Relaxed point defects in BeSiN2 (Pna21)

Each is one defect in a periodic cell, named by the atoms that it adds and removes. Nearby atoms may have rearranged, and its site needn't be the most stable one. Unless it was free, the lattice is the bulk crystal's, which may come from another functional.

Be in place of one Si atom (Be33N64Si31, charge -1, atomic moments summing to 0.7 μB), loosely relaxed in r2SCAN+rVV10:
128
Lattice="0 5.734 -9.3355 0 -5.734 -9.3355 -9.9306 5.734 0" pbc="T T T"
N -2.064 2.137 -16.889
N -4.574 3.567 -16.921
N -7.055 5.033 -16.922
N -9.513 6.468 -16.891
Be -0.411 -0.71 -16.335
Si -2.902 0.723 -16.338
Si -5.388 2.148 -16.334
Be -7.862 3.585 -16.332
N -0.423 -0.736 -14.563
N -2.879 0.7 -14.589
N -5.358 2.167 -14.585
N -0.401 2.163 -14.589
N -7.872 3.602 -14.562
N -2.904 3.603 -14.559
N -5.388 5 -14.562
N -7.842 6.435 -14.589
Si -2.062 -0.717 -14.006
Be -4.551 0.717 -14.001
Be -7.038 2.148 -13.992
Be -2.062 2.147 -14.003
Si -9.51 3.582 -13.994
Si -4.542 3.585 -13.998
Si -7.029 5.017 -13.997
Be -9.523 6.46 -14.008
N -2.096 -0.705 -12.263
N -9.54 3.577 -12.253
N -4.572 3.568 -12.251
N -7.052 5.04 -12.253
N -2.091 5.035 -12.251
N -9.537 9.307 -12.256
N -4.543 0.733 -12.229
N -7.025 2.129 -12.233
N -2.06 2.131 -12.227
N -9.503 6.476 -12.241
N -4.542 6.471 -12.23
N -7.026 7.869 -12.228
Be -2.891 -2.151 -11.667
Be -5.381 -0.717 -11.666
Be -0.398 -0.73 -11.667
Si -7.875 0.721 -11.664
Si -2.902 0.712 -11.667
Si -5.39 2.149 -11.666
Si -0.418 2.152 -11.671
Be -2.895 3.586 -11.663
Be -5.384 5.018 -11.658
Si -7.871 6.452 -11.662
Si -0.414 -3.563 -11.607
Be -7.878 3.589 -11.604
N -0.471 -0.595 -9.963
N -0.407 -3.568 -9.896
N -2.908 -2.133 -9.898
N -5.388 -0.735 -9.893
N -7.843 0.7 -9.919
N -2.877 0.696 -9.919
N -5.349 2.159 -9.921
N -0.397 2.176 -9.923
N -7.868 3.583 -9.904
N -2.907 3.6 -9.894
N -5.396 5.003 -9.892
N -0.426 4.997 -9.897
N -7.842 6.437 -9.917
N -2.887 6.43 -9.919
N -5.363 7.901 -9.92
N -7.871 9.335 -9.895
Be -2.016 -3.58 -9.337
Si -4.541 -2.154 -9.333
Si -7.03 -0.715 -9.335
Si -2.058 -0.736 -9.323
Be -4.568 0.718 -9.326
Be -9.539 0.753 -9.333
Be -2.068 2.147 -9.334
Be -7.067 2.169 -9.336
Si -4.55 3.589 -9.336
Si -7.065 4.98 -9.339
Si -2.062 5.019 -9.335
Be -9.5 6.444 -9.321
Be -4.557 6.441 -9.337
Be -7.038 7.874 -9.333
Si -9.511 9.323 -9.335
Be -9.369 3.364 -9.241
N -2.092 -0.709 -7.582
N -4.545 0.734 -7.561
N -7.026 2.128 -7.564
N -2.059 2.13 -7.562
N -9.522 3.579 -7.572
N -4.572 3.566 -7.587
N -7.048 5.037 -7.584
N -2.091 5.033 -7.586
N -9.503 6.473 -7.563
N -4.544 6.469 -7.56
N -7.025 7.869 -7.559
N -9.535 9.304 -7.587
Si -0.41 -3.55 -7.023
Be -2.891 -2.156 -6.997
Be -0.382 -0.753 -7.03
Be -5.382 -0.72 -6.997
Si -7.876 0.72 -7.002
Si -2.902 0.714 -7.001
Si -0.419 2.149 -7.002
Si -5.393 2.151 -7.001
Be -7.902 3.596 -7.026
Be -2.898 3.585 -7
Be -5.388 5.016 -7.005
Si -7.868 6.447 -7.001
N -2.877 0.701 -5.253
N -5.36 2.166 -5.252
N -0.395 2.167 -5.255
N -7.842 6.436 -5.251
N -0.421 -0.728 -5.223
N -7.867 3.599 -5.217
N -2.905 3.599 -5.231
N -5.387 5 -5.226
Si -2.056 -0.716 -4.664
Be -4.551 0.719 -4.663
Be -2.064 2.148 -4.652
Be -7.041 2.152 -4.665
Si -9.511 3.582 -4.675
Si -4.543 3.585 -4.668
Si -7.028 5.016 -4.666
Be -9.524 6.455 -4.654
N -2.054 2.138 -2.891
N -4.573 3.569 -2.92
N -7.054 5.036 -2.917
N -9.511 6.482 -2.89
Be -0.407 -0.707 -2.329
Si -2.901 0.724 -2.329
Si -5.389 2.151 -2.331
Be -7.863 3.588 -2.333

Si in place of one N atom (Be32N63Si33, charge +1), loosely relaxed in r2SCAN+rVV10:
128
Lattice="0 5.734 -9.3355 0 -5.734 -9.3355 -9.9306 5.734 0" pbc="T T T"
N -2.08 2.097 -16.891
N -4.551 3.559 -16.92
N -7.034 5.04 -16.923
N -9.513 6.371 -16.893
Be -0.42 -0.751 -16.333
Si -2.931 0.69 -16.333
Si -5.384 2.152 -16.336
Be -7.859 3.594 -16.342
N -0.433 -0.739 -14.56
N -2.898 0.689 -14.588
N -5.362 2.16 -14.592
N -7.873 3.602 -14.572
N -2.901 3.596 -14.552
N -5.383 4.994 -14.572
N -7.847 6.435 -14.589
N -0.435 2.1 -14.489
Si -2.077 -0.726 -14.008
Be -4.559 0.716 -13.996
Be -7.034 2.148 -14.011
Be -2.099 2.131 -13.96
Si -9.511 3.589 -14.008
Si -4.546 3.576 -14.002
Si -7.021 5.016 -14.015
Be -9.523 6.429 -13.956
N -2.108 -0.707 -12.269
N -7.02 2.115 -12.257
N -9.542 3.556 -12.265
N -4.578 3.56 -12.255
N -7.048 5.04 -12.276
N -9.539 9.298 -12.257
N -4.55 0.721 -12.231
N -2.078 2.127 -12.21
N -2.116 5.026 -12.224
N -9.507 6.463 -12.226
N -4.556 6.465 -12.231
N -7.032 7.862 -12.222
Si -0.448 -3.617 -11.731
Be -2.898 -2.156 -11.673
Be -5.375 -0.726 -11.658
Be -0.44 -0.698 -11.726
Si -7.874 0.721 -11.659
Si -2.914 0.708 -11.663
Si -5.388 2.139 -11.675
Si -0.429 2.148 -11.67
Be -7.814 3.576 -11.745
Be -2.908 3.576 -11.651
Be -5.377 5.012 -11.677
Si -7.874 6.443 -11.668
N -0.412 -3.605 -10.004
N -0.441 -0.694 -10.003
N -7.796 3.589 -10.023
N -2.892 -2.139 -9.893
N -5.381 -0.742 -9.896
N -7.842 0.706 -9.912
N -2.88 0.692 -9.915
N -5.356 2.154 -9.924
N -0.396 2.174 -9.923
N -2.907 3.593 -9.89
N -5.375 4.999 -9.9
N -0.429 5.001 -9.906
N -7.842 6.426 -9.916
N -2.885 6.437 -9.913
N -5.358 7.899 -9.916
N -7.87 9.336 -9.893
Si -9.481 3.582 -9.645
Si -2.041 -0.72 -9.354
Be -7.029 2.152 -9.368
Si -7.018 5.003 -9.378
Be -2.059 -3.594 -9.34
Si -4.532 -2.155 -9.333
Si -7.02 -0.719 -9.337
Be -9.531 0.712 -9.344
Be -4.547 0.704 -9.347
Be -2.072 2.147 -9.338
Si -4.543 3.576 -9.345
Si -2.066 5.014 -9.339
Be -9.528 6.469 -9.347
Be -4.555 6.45 -9.337
Be -7.033 7.884 -9.334
Si -9.511 9.327 -9.341
N -2.039 -0.7 -7.584
N -4.534 0.708 -7.576
N -2.07 2.139 -7.56
N -7.033 2.151 -7.557
N -4.587 3.557 -7.589
N -7.061 5.023 -7.602
N -2.103 5.018 -7.587
N -4.561 6.457 -7.566
N -9.507 6.585 -7.563
N -7.019 7.87 -7.566
N -9.535 9.338 -7.592
Si -9.464 3.774 -7.527
Be -2.872 -2.165 -6.983
Be -5.367 -0.737 -7
Si -7.88 0.698 -6.995
Si -2.9 0.715 -7.001
Si -5.348 2.111 -7.006
Si -0.433 2.224 -6.998
Be -2.907 3.58 -7.001
Be -5.33 5.028 -6.993
Si -7.879 6.477 -6.998
Si -0.48 -3.782 -6.893
Be -0.489 -0.36 -6.793
Be -7.321 3.603 -6.768
N -2.889 0.694 -5.256
N -5.369 2.157 -5.261
N -0.406 2.178 -5.252
N -7.849 6.43 -5.257
N -7.852 3.596 -5.194
N -2.92 3.594 -5.239
N -5.404 4.988 -5.233
N -0.451 -0.681 -5.128
Be -4.559 0.706 -4.661
Be -2.091 2.147 -4.674
Si -9.541 3.574 -4.671
Si -4.549 3.574 -4.661
Si -2.093 -0.715 -4.622
Be -7.033 2.113 -4.631
Si -7.026 5.043 -4.625
Be -9.517 6.468 -4.636
N -2.087 2.121 -2.923
N -4.579 3.561 -2.919
N -7.056 5.035 -2.898
N -9.5 6.456 -2.906
Be -0.42 -0.726 -2.333
Si -2.924 0.715 -2.321
Si -5.394 2.146 -2.325
Be -7.869 3.58 -2.325

Si in place of one N atom (Be32N63Si33, charge +3), loosely relaxed in r2SCAN+rVV10:
128
Lattice="0 5.734 -9.3355 0 -5.734 -9.3355 -9.9306 5.734 0" pbc="T T T"
Si -0.024 0.412 -17.352
N -2.222 2.276 -16.879
N -4.598 3.579 -16.918
N -6.986 4.953 -16.929
Si -2.925 0.819 -16.278
Si -5.381 2.148 -16.328
Be -7.81 3.533 -16.301
N -2.87 0.717 -14.557
N -5.346 2.166 -14.581
N -0.415 2.174 -14.611
N -7.852 3.584 -14.552
N -5.387 5.004 -14.55
N -7.865 6.407 -14.599
N -0.436 -0.78 -14.525
N -2.913 3.618 -14.543
Si -2.088 -0.706 -13.955
Be -4.56 0.724 -13.978
Be -7.002 2.148 -14.008
Be -2.086 2.17 -13.967
Si -9.467 3.558 -13.968
Si -4.547 3.592 -13.983
Si -7.018 5.006 -13.984
Be -9.523 6.457 -14.011
N -9.53 9.316 -12.256
N -2.088 -0.686 -12.231
N -4.534 0.744 -12.218
N -6.989 2.161 -12.246
N -2.058 2.157 -12.209
N -9.516 3.595 -12.242
N -4.546 3.588 -12.232
N -7.05 5.037 -12.243
N -2.067 5.059 -12.236
N -9.51 6.488 -12.236
N -4.542 6.472 -12.22
N -7.028 7.868 -12.229
Si -0.465 -3.489 -11.695
Be -2.917 -2.121 -11.653
Be -5.347 -0.719 -11.667
Be -0.411 -0.684 -11.658
Si -7.742 0.726 -11.724
Si -5.354 2.17 -11.656
Si -0.421 2.161 -11.661
Be -7.834 3.599 -11.65
Be -2.884 3.598 -11.662
Be -5.37 5.027 -11.654
Si -7.867 6.455 -11.661
Si -2.902 0.737 -11.645
Be -9.447 0.737 -10.264
N -7.788 0.696 -9.965
N -0.397 -3.547 -9.939
N -2.907 -2.107 -9.9
N -5.367 -0.724 -9.908
N -0.419 -0.719 -9.899
N -2.865 0.731 -9.901
N -5.341 2.181 -9.909
N -0.392 2.206 -9.909
N -7.859 3.598 -9.891
N -5.371 5.009 -9.882
N -7.841 6.431 -9.911
N -2.859 6.465 -9.913
N -5.353 7.903 -9.911
N -7.858 9.332 -9.887
N -2.863 3.638 -9.849
N -0.314 5.134 -9.603
Be -2.126 -3.525 -9.325
Si -4.543 -2.14 -9.326
Si -6.986 -0.735 -9.339
Si -2.06 -0.697 -9.327
Be -4.545 0.726 -9.326
Be -7.024 2.155 -9.337
Be -2.056 2.157 -9.31
Si -9.495 3.612 -9.339
Si -4.535 3.596 -9.322
Si -7.013 5.015 -9.325
Si -2.077 5.063 -9.335
Be -9.502 6.444 -9.331
Be -4.562 6.461 -9.321
Be -7.015 7.862 -9.323
Si -9.449 9.27 -9.27
N -2.09 -0.678 -7.575
N -4.55 0.732 -7.557
N -7.063 2.087 -7.573
N -9.549 3.609 -7.594
N -4.555 3.556 -7.571
N -7.039 5.003 -7.575
N -1.865 5.233 -7.567
N -9.494 6.422 -7.553
N -4.527 6.448 -7.552
N -7.018 7.832 -7.552
N -2.05 2.136 -7.527
N -9.525 9.205 -7.524
Si -0.597 -3.406 -7.008
Be -2.98 -2.073 -6.979
Be -5.358 -0.735 -6.984
Be -0.417 -0.703 -6.999
Si -7.8 0.601 -7
Si -2.924 0.712 -6.985
Si -0.412 2.043 -6.959
Si -5.41 2.129 -6.992
Be -7.87 3.559 -6.997
Be -5.367 5.01 -6.985
Si -7.85 6.418 -6.989
Be -2.975 3.439 -6.919
Be -0.625 4.486 -6.722
N -0.417 -0.727 -5.19
N -2.883 0.714 -5.239
N -0.382 2.14 -5.208
N -5.37 2.164 -5.249
N -7.866 3.583 -5.238
N -2.904 3.607 -5.225
N -5.374 5.001 -5.229
N -7.841 6.42 -5.23
Si -2.078 -0.707 -4.67
Be -4.566 0.719 -4.652
Be -7.039 2.139 -4.667
Be -2.082 2.147 -4.652
Si -9.493 3.571 -4.683
Si -4.557 3.581 -4.656
Si -7.009 4.991 -4.682
Be -9.494 6.438 -4.701
N -2.075 2.157 -2.9
N -4.566 3.569 -2.915
N -7.031 5.012 -2.937
N -9.488 6.489 -2.738
Be -0.411 -0.72 -2.634
Si -2.914 0.743 -2.331
Si -5.389 2.155 -2.324
Be -7.844 3.576 -2.332

Si in place of one N atom (Be32N63Si33, charge +5), loosely relaxed in r2SCAN+rVV10:
128
Lattice="0 5.734 -9.3355 0 -5.734 -9.3355 -9.9306 5.734 0" pbc="T T T"
N -2.044 2.15 -16.922
N -4.551 3.595 -16.925
N -7.059 5.038 -16.949
Si -0.29 -0.558 -16.443
Si -2.931 0.786 -16.332
Si -5.369 2.176 -16.343
Be -7.761 3.58 -16.342
N -0.51 -0.864 -14.68
N -2.868 0.758 -14.599
N -5.346 2.187 -14.597
N -0.371 2.181 -14.574
N -7.835 3.622 -14.594
N -2.889 3.618 -14.573
N -5.372 5.023 -14.577
N -7.854 6.436 -14.588
Be -4.574 0.755 -13.989
Be -6.992 2.151 -14.01
Be -2.093 2.197 -13.966
Si -9.401 3.56 -13.964
Si -4.532 3.603 -14
Si -6.987 5.023 -13.984
Si -2.13 -0.602 -13.917
Be -9.423 6.598 -13.932
N -7.009 2.166 -12.255
N -9.532 3.599 -12.27
N -4.551 3.593 -12.257
N -7.043 5.048 -12.26
N -9.494 6.49 -12.251
N -2.07 -0.656 -12.228
N -4.527 0.757 -12.233
N -2.051 2.163 -12.225
N -2.07 5.055 -12.246
N -4.538 6.487 -12.239
N -7.01 7.888 -12.246
N -9.521 9.327 -12.25
Si -0.424 -3.549 -11.692
Be -5.353 -0.69 -11.672
Be -0.391 -0.684 -11.655
Si -7.825 0.744 -11.718
Si -5.372 2.175 -11.678
Si -0.415 2.172 -11.677
Be -7.816 3.606 -11.659
Be -2.892 3.607 -11.681
Be -5.362 5.038 -11.673
Si -7.84 6.473 -11.671
Be -2.899 -2.12 -11.644
Si -2.908 0.768 -11.635
N -7.838 0.72 -9.95
N -0.378 -3.561 -9.941
N -2.881 -2.102 -9.894
N -5.362 -0.701 -9.902
N -0.4 -0.724 -9.904
N -2.851 0.746 -9.895
N -5.357 2.182 -9.93
N -0.377 2.184 -9.92
N -7.85 3.612 -9.908
N -2.89 3.624 -9.881
N -5.373 5.031 -9.914
N -0.393 5.035 -9.869
N -7.825 6.454 -9.932
N -2.868 6.47 -9.92
N -5.34 7.926 -9.925
N -7.83 9.353 -9.923
Be -9.488 0.736 -9.769
Be -2.064 -3.55 -9.368
Si -6.997 -0.696 -9.375
Be -7.025 2.17 -9.367
Be -2.055 2.191 -9.372
Si -9.481 3.594 -9.365
Si -4.559 3.609 -9.377
Si -7.007 5.035 -9.351
Si -2.066 5.054 -9.414
Be -9.473 6.439 -9.385
Be -7.001 7.892 -9.352
Si -9.454 9.326 -9.432
Si -4.527 -2.123 -9.343
Si -2.04 -0.686 -9.335
Be -4.539 0.746 -9.337
Be -4.559 6.479 -9.349
N -2.054 -0.652 -7.578
N -4.519 0.767 -7.562
N -7.047 2.133 -7.578
N -9.503 3.543 -7.606
N -4.589 3.595 -7.618
N -7.028 5.03 -7.598
N -2.02 5.093 -7.605
N -9.446 6.435 -7.606
N -4.53 6.482 -7.575
N -7.008 7.884 -7.575
N -9.513 9.351 -7.63
N -2.009 2.227 -7.481
Be -3.024 3.635 -7.16
Si -0.318 2.074 -7.119
Be -2.916 -2.07 -6.99
Be -5.317 -0.698 -6.992
Be -0.402 -0.696 -6.996
Si -7.761 0.71 -6.964
Si -2.895 0.742 -6.981
Si -5.381 2.166 -7.011
Be -7.832 3.605 -6.996
Be -5.381 5.041 -7.01
Si -7.808 6.449 -7.011
Si -0.502 -3.421 -6.931
Be -1.486 3.367 -5.849
N -5.352 2.183 -5.268
N -0.405 2.229 -5.323
N -7.84 6.455 -5.264
N -0.409 -0.718 -5.236
N -2.874 0.707 -5.236
N -7.848 3.619 -5.238
N -2.897 3.652 -5.224
N -5.363 5.026 -5.243
Si -2.052 -0.716 -4.656
Be -4.564 0.726 -4.654
Be -7.01 2.196 -4.651
Si -9.465 3.629 -4.65
Si -4.579 3.601 -4.659
Si -7.002 5.039 -4.678
Be -9.487 6.423 -4.675
Be -2.168 2.015 -4.512
N -2.066 2.149 -2.878
N -4.547 3.589 -2.928
N -7.031 5.052 -2.936
N -9.497 6.5 -2.903
Be -0.407 -0.699 -2.4
Be -7.819 3.602 -2.354
Si -2.92 0.725 -2.325
Si -5.373 2.171 -2.333

Si in place of one N atom (Be32N63Si33, charge +7), loosely relaxed in r2SCAN+rVV10:
128
Lattice="0 5.734 -9.3355 0 -5.734 -9.3355 -9.9306 5.734 0" pbc="T T T"
N -2.102 2.135 -16.91
N -4.575 3.574 -16.903
N -7.088 5.037 -16.88
Si -2.993 0.691 -16.325
Si -5.407 2.165 -16.318
Be -7.87 3.564 -16.297
Be -0.61 -1.013 -16.227
Si -0.684 1.863 -16.117
N -0.441 -0.716 -14.56
N -2.874 0.721 -14.597
N -5.365 2.172 -14.574
N -2.904 3.598 -14.558
N -5.382 5.016 -14.562
N -0.395 2.165 -14.535
N -7.872 3.615 -14.454
N -7.853 6.451 -14.542
Si -2.117 -0.711 -13.991
Be -4.567 0.725 -13.989
Be -6.999 2.121 -14.022
Si -9.524 3.608 -14.008
Si -4.543 3.595 -14
Si -6.984 5.047 -13.975
Be -2.151 2.173 -13.924
Be -9.497 6.454 -13.937
N -2.119 -0.689 -12.26
N -4.562 3.588 -12.258
N -9.529 9.305 -12.257
N -4.54 0.717 -12.24
N -6.989 2.115 -12.207
N -2.069 2.138 -12.206
N -7.054 5.038 -12.232
N -2.085 5.035 -12.242
N -9.508 6.496 -12.233
N -4.564 6.462 -12.212
N -7.033 7.87 -12.2
Be -7.734 3.549 -12.144
N -9.527 3.55 -12.126
Si -0.474 -3.717 -11.777
Be -2.921 -2.143 -11.651
Be -0.572 -0.47 -11.748
Si -7.842 0.709 -11.71
Si -5.315 2.151 -11.713
Be -2.894 3.59 -11.657
Be -5.36 -0.727 -11.645
Si -2.925 0.73 -11.644
Si -0.433 2.178 -11.648
Be -5.368 5.015 -11.647
Si -7.868 6.466 -11.639
Si -9.527 3.77 -10.336
N -0.463 -0.631 -9.963
N -5.212 2.155 -9.965
N -0.254 -3.545 -9.92
N -2.894 -2.142 -9.878
N -5.395 -0.723 -9.87
N -2.874 0.692 -9.9
N -7.849 0.773 -9.869
N -0.391 2.155 -9.9
N -2.889 3.599 -9.884
N -0.458 4.927 -9.904
N -5.412 4.976 -9.879
N -7.866 6.395 -9.89
N -2.864 6.442 -9.902
N -5.373 7.898 -9.892
N -7.883 9.349 -9.866
N -7.963 3.549 -9.66
Be -9.672 0.525 -9.572
Be -6.646 2.042 -9.464
Be -2.144 -3.574 -9.318
Si -4.548 -2.157 -9.316
Si -7.003 -0.769 -9.281
Si -2.078 -0.718 -9.322
Be -4.494 0.684 -9.33
Be -2.07 2.14 -9.32
Si -4.502 3.606 -9.33
Si -2.092 5.003 -9.33
Si -7.005 5.053 -9.256
Be -9.521 6.478 -9.31
Be -4.577 6.464 -9.324
Be -7.032 7.881 -9.303
Si -9.511 9.276 -9.307
Si -8.563 2.141 -8.835
N -9.368 1.117 -7.673
N -2.059 -0.707 -7.572
N -4.549 0.72 -7.566
N -7.054 2.153 -7.62
N -4.574 3.58 -7.582
N -2.085 5.052 -7.57
N -4.588 6.468 -7.563
N -2.066 2.133 -7.535
N -7.058 5.037 -7.528
N -9.522 6.455 -7.529
N -7.057 7.875 -7.527
N -9.552 9.301 -7.543
Be -2.929 -2.118 -6.961
Be -5.35 -0.73 -6.97
Si -2.915 0.718 -6.98
Si -5.294 2.146 -6.986
Si -0.441 2.141 -6.963
Be -2.916 3.557 -6.969
Be -5.345 5.038 -6.955
Be -0.575 -0.436 -6.868
Si -7.791 0.691 -6.884
Si -7.878 6.464 -6.946
Be -7.425 3.651 -6.779
N -5.387 2.172 -5.261
N -0.425 -0.742 -5.241
N -2.88 0.701 -5.239
N -0.392 2.176 -5.189
N -7.854 3.604 -5.209
N -2.917 3.598 -5.22
N -5.387 5.003 -5.21
N -7.847 6.436 -5.207
Be -2.111 2.149 -4.661
Si -9.495 3.605 -4.652
Be -9.497 6.434 -4.665
Si -2.085 -0.722 -4.644
Be -4.554 0.716 -4.641
Be -7.021 2.159 -4.596
Si -4.553 3.585 -4.636
Si -7.002 5.039 -4.613
N -2.085 2.125 -2.872
N -4.573 3.562 -2.897
N -7.044 5.025 -2.869
N -9.49 6.41 -2.878
Be -0.443 -0.787 -2.355
Si -2.94 0.695 -2.319
Si -5.39 2.15 -2.303
Be -7.861 3.575 -2.305

Si in place of one N atom (Be32N63Si33, charge -1), loosely relaxed in r2SCAN+rVV10:
128
Lattice="0 5.734 -9.3355 0 -5.734 -9.3355 -9.9306 5.734 0" pbc="T T T"
N -2.126 2.077 -16.896
N -4.572 3.563 -16.918
N -7.051 5.035 -16.921
N -9.53 6.376 -16.899
Be -0.414 -0.741 -16.34
Si -2.941 0.686 -16.335
Si -5.394 2.144 -16.341
Be -7.863 3.589 -16.346
N -0.431 -0.741 -14.564
N -2.895 0.686 -14.588
N -5.36 2.16 -14.593
N -7.872 3.601 -14.574
N -2.903 3.601 -14.555
N -5.385 5 -14.572
N -7.845 6.444 -14.592
N -0.443 2.096 -14.496
Si -2.069 -0.724 -14.008
Be -4.551 0.712 -13.996
Be -7.037 2.138 -14.016
Be -2.083 2.133 -13.971
Si -9.511 3.586 -14.012
Si -4.545 3.58 -14.01
Si -7.027 5.024 -14.023
Be -9.523 6.443 -13.975
N -2.106 -0.705 -12.271
N -7.018 2.121 -12.257
N -9.54 3.56 -12.275
N -4.576 3.562 -12.262
N -7.046 5.041 -12.281
N -9.536 9.301 -12.28
N -4.544 0.729 -12.228
N -2.075 2.13 -12.214
N -2.115 5.026 -12.228
N -9.501 6.465 -12.232
N -4.55 6.465 -12.227
N -7.022 7.854 -12.204
Si -0.435 -3.606 -11.719
Be -2.895 -2.153 -11.664
Be -0.434 -0.699 -11.712
Si -7.869 0.726 -11.657
Si -2.907 0.712 -11.662
Si -5.387 2.145 -11.674
Si -0.419 2.156 -11.688
Be -7.823 3.584 -11.722
Be -2.904 3.577 -11.655
Be -5.377 5.01 -11.674
Si -7.87 6.439 -11.661
Be -5.374 -0.718 -11.649
N -0.415 -3.602 -9.999
N -0.449 -0.696 -10.011
N -7.808 3.596 -10.02
N -2.898 -2.136 -9.892
N -5.382 -0.738 -9.888
N -7.843 0.707 -9.913
N -2.882 0.697 -9.92
N -5.35 2.16 -9.929
N -0.393 2.174 -9.934
N -2.905 3.595 -9.896
N -5.373 4.994 -9.909
N -0.429 4.997 -9.912
N -7.839 6.42 -9.913
N -2.885 6.431 -9.917
N -5.356 7.898 -9.911
N -7.87 9.337 -9.896
Si -9.496 3.585 -9.532
Be -2.06 -3.593 -9.326
Si -4.535 -2.153 -9.325
Si -7.025 -0.715 -9.329
Si -2.042 -0.717 -9.338
Be -9.534 0.722 -9.335
Be -4.547 0.714 -9.333
Be -2.069 2.145 -9.341
Be -7.032 2.159 -9.34
Si -4.541 3.578 -9.336
Si -7.016 4.995 -9.343
Si -2.063 5.013 -9.338
Be -9.531 6.449 -9.348
Be -4.556 6.444 -9.329
Be -7.04 7.877 -9.327
Si -9.511 9.324 -9.343
N -2.135 -0.669 -7.592
N -4.537 0.724 -7.567
N -6.957 2.095 -7.57
N -2.066 2.143 -7.562
N -4.563 3.558 -7.585
N -2.104 5.015 -7.589
N -6.954 5.067 -7.593
N -4.561 6.457 -7.565
N -9.513 6.559 -7.573
N -7.032 7.868 -7.56
N -9.541 9.327 -7.596
Si -9.418 3.739 -7.455
Be -2.873 -2.16 -6.997
Be -5.378 -0.72 -7.005
Si -7.887 0.73 -7.008
Si -2.919 0.729 -7
Si -5.355 2.125 -6.997
Si -0.426 2.195 -7.003
Be -2.9 3.58 -7.005
Be -5.354 5.029 -6.999
Si -7.875 6.434 -7.007
Si -0.499 -3.714 -6.937
Be -0.563 -0.464 -6.864
Be -7.548 3.559 -6.858
N -0.401 2.174 -5.256
N -7.841 6.415 -5.256
N -2.89 0.702 -5.25
N -5.347 2.159 -5.247
N -2.909 3.594 -5.235
N -5.375 5.002 -5.215
N -0.454 -0.673 -5.134
N -7.784 3.582 -5.12
Be -4.554 0.717 -4.66
Be -2.083 2.145 -4.672
Si -9.507 3.574 -4.737
Si -4.541 3.58 -4.657
Si -2.083 -0.712 -4.632
Be -7.018 2.138 -4.627
Si -7.005 5.024 -4.624
Be -9.516 6.456 -4.648
N -2.079 2.123 -2.919
N -4.575 3.562 -2.91
N -7.039 5.048 -2.884
N -9.495 6.461 -2.907
Be -0.411 -0.731 -2.35
Si -2.916 0.715 -2.322
Si -5.388 2.144 -2.318
Be -7.87 3.585 -2.341

Si in place of one N atom (Be32N63Si33, charge -3), loosely relaxed in r2SCAN+rVV10:
128
Lattice="0 5.734 -9.3355 0 -5.734 -9.3355 -9.9306 5.734 0" pbc="T T T"
Si -9.563 6.206 -17.105
N -2.139 2.183 -16.891
N -4.559 3.557 -16.92
N -6.872 5.006 -16.818
Si -2.888 0.713 -16.337
Si -5.382 2.148 -16.349
Be -7.859 3.622 -16.32
Be -0.58 -1.002 -16.202
N -2.869 0.688 -14.576
N -5.344 2.158 -14.596
N -7.853 3.597 -14.552
N -2.902 3.59 -14.563
N -0.45 -0.784 -14.493
N -0.438 2.212 -14.514
N -5.349 4.988 -14.524
N -7.774 6.44 -14.495
Si -2.071 -0.731 -13.967
Be -4.543 0.708 -14
Be -7.016 2.151 -14.024
Be -2.058 2.152 -13.961
Si -9.497 3.561 -14.01
Si -4.526 3.569 -13.989
Si -6.996 5.001 -13.973
Be -9.518 6.465 -14.034
N -6.997 2.143 -12.289
N -9.51 3.575 -12.273
N -2.104 5.026 -12.29
N -6.987 7.829 -12.263
N -9.504 9.302 -12.268
N -2.1 -0.703 -12.229
N -4.537 0.726 -12.227
N -2.046 2.131 -12.2
N -4.555 3.551 -12.245
N -7.035 5.005 -12.226
N -9.501 6.478 -12.217
N -4.53 6.456 -12.222
Si -0.43 -3.559 -11.729
Be -0.399 -0.707 -11.661
Si -7.833 0.716 -11.737
Si -5.383 2.139 -11.665
Be -7.85 3.565 -11.663
Be -2.88 3.574 -11.652
Be -5.365 5.001 -11.653
Si -7.86 6.441 -11.671
Be -2.907 -2.149 -11.647
Be -5.414 -0.728 -11.612
Si -2.901 0.724 -11.642
Si -0.39 2.178 -11.598
N -7.788 0.757 -10.059
N -0.503 4.956 -10.08
N -7.77 9.162 -10.052
N -0.457 -3.492 -10.03
N -2.937 -2.119 -9.9
N -5.475 -0.732 -9.87
N -0.425 -0.723 -9.901
N -2.883 0.702 -9.905
N -5.357 2.162 -9.926
N -0.356 2.223 -9.872
N -7.877 3.58 -9.892
N -2.908 3.589 -9.903
N -5.379 4.982 -9.89
N -7.828 6.397 -9.926
N -2.878 6.428 -9.92
N -5.328 7.875 -9.917
Be -9.532 0.731 -9.723
Be -7.022 7.851 -9.371
Be -2.08 -3.576 -9.33
Si -4.597 -2.114 -9.336
Si -2.064 -0.72 -9.34
Be -4.609 0.675 -9.331
Be -7.049 2.113 -9.337
Be -2.01 2.166 -9.334
Si -9.527 3.569 -9.331
Si -4.53 3.566 -9.335
Si -7.025 4.988 -9.337
Si -2.037 5.004 -9.349
Be -4.536 6.446 -9.326
Be -9.522 6.498 -9.339
Si -7.33 -0.765 -9.229
Si -9.302 9.577 -9.229
N -2.09 -0.71 -7.589
N -4.521 0.729 -7.557
N -2.063 2.111 -7.553
N -9.552 3.621 -7.587
N -4.554 3.558 -7.59
N -7.039 5.021 -7.592
N -2.192 4.962 -7.593
N -9.505 6.416 -7.562
N -4.544 6.459 -7.558
N -7.02 7.856 -7.571
N -6.946 2.162 -7.549
N -9.548 9.179 -7.498
Be -2.921 -2.158 -7.008
Be -5.317 -0.737 -6.98
Be -0.405 -0.727 -7.009
Si -2.899 0.704 -7.012
Si -5.344 2.149 -6.997
Si -0.426 2.075 -6.993
Be -7.865 3.553 -7.014
Be -2.919 3.563 -7.002
Be -5.36 5.007 -7.012
Si -7.864 6.442 -7.023
Si -0.468 -3.538 -6.949
Si -7.703 0.704 -6.915
N -2.874 0.689 -5.266
N -7.83 6.426 -5.275
N -0.417 -0.733 -5.234
N -0.399 2.128 -5.233
N -5.328 2.157 -5.247
N -7.867 3.586 -5.246
N -2.907 3.59 -5.218
N -5.373 4.986 -5.245
Si -2.06 -0.727 -4.684
Be -4.535 0.704 -4.651
Be -2.076 2.133 -4.67
Si -9.505 3.584 -4.654
Si -4.538 3.577 -4.653
Si -7.018 5 -4.701
Be -9.517 6.44 -4.675
Be -7.003 2.132 -4.645
N -7.038 5.022 -2.977
N -2.078 2.127 -2.925
N -4.574 3.562 -2.91
N -9.497 6.481 -2.937
Be -0.422 -0.757 -2.39
Be -7.824 3.544 -2.363
Si -2.891 0.706 -2.329
Si -5.376 2.136 -2.32
